Relaxed point defects in Mo3N2 (R-3m)

Each is one defect in a periodic cell, named by the atoms that it adds and removes. Nearby atoms may have rearranged, and its site needn't be the most stable one. Unless it was free, the lattice is the bulk crystal's, which may come from another functional.

One N vacancy (Mo48N31), relaxed in r2SCAN:
79
Lattice="5.7016 -3.2918 -7.9598 0 6.5836 -7.9598 5.7016 3.2918 7.9598" pbc="T T T"
Mo 5.702 3.292 -13.152
Mo 5.702 1.675 -10.774
Mo 4.301 4.1 -10.774
Mo 7.102 4.1 -10.774
N 5.702 -1.636 -9.422
N 4.299 0.857 -9.424
N 7.104 0.857 -9.424
N 2.892 3.294 -9.424
N 8.511 3.294 -9.424
N 4.294 5.724 -9.424
N 7.109 5.724 -9.424
N 1.434 5.756 -9.422
N 9.969 5.756 -9.422
Mo 4.301 -0.799 -7.959
Mo 7.103 -0.799 -7.959
Mo 2.855 1.648 -7.957
Mo 8.548 1.648 -7.957
Mo 1.459 4.124 -7.959
Mo 9.945 4.124 -7.959
Mo 2.86 6.55 -7.959
Mo 5.702 6.579 -7.957
Mo 8.544 6.55 -7.959
Mo 5.702 1.597 -7.935
Mo 4.234 4.139 -7.935
Mo 7.169 4.139 -7.935
N 5.702 0 -6.488
N 4.276 2.469 -6.506
N 7.128 2.469 -6.506
N 2.85 4.938 -6.488
N 5.702 4.938 -6.506
N 8.553 4.938 -6.488
Mo 4.269 -0.838 -5.144
Mo 7.134 -0.838 -5.144
Mo 2.853 1.647 -5.137
Mo 5.702 1.647 -5.139
Mo 8.55 1.647 -5.137
Mo 1.409 4.116 -5.144
Mo 4.277 4.114 -5.139
Mo 7.126 4.114 -5.139
Mo 9.994 4.116 -5.144
Mo 2.842 6.597 -5.144
Mo 5.702 6.581 -5.137
Mo 8.561 6.597 -5.144
Mo 2.853 0.001 -2.81
Mo 5.702 -0.006 -2.807
Mo 8.55 0.001 -2.81
Mo 1.427 2.471 -2.81
Mo 4.278 2.47 -2.808
Mo 7.125 2.47 -2.808
Mo 9.976 2.471 -2.81
Mo 2.846 4.941 -2.807
Mo 5.702 4.935 -2.808
Mo 8.557 4.941 -2.807
Mo 4.275 7.404 -2.81
Mo 7.128 7.404 -2.81
N 5.702 1.644 -1.45
N 4.274 4.116 -1.45
N 7.129 4.116 -1.45
N 2.85 1.645 -1.442
N 8.554 1.645 -1.442
N 5.702 6.585 -1.442
Mo 4.302 2.484 0.005
Mo 7.101 2.484 0.005
Mo 5.702 4.908 0.005
N 1.434 0.828 1.422
N 9.969 0.828 1.422
N 5.702 8.219 1.422
N 4.276 0.82 1.459
N 7.127 0.82 1.459
N 2.848 3.294 1.459
N 5.702 3.292 1.468
N 8.555 3.294 1.459
N 4.273 5.762 1.459
N 7.13 5.762 1.459
Mo 4.272 2.466 2.82
Mo 7.132 2.466 2.82
Mo 5.702 4.943 2.82
Mo 5.702 3.292 5.151
Mo 5.702 3.292 7.944
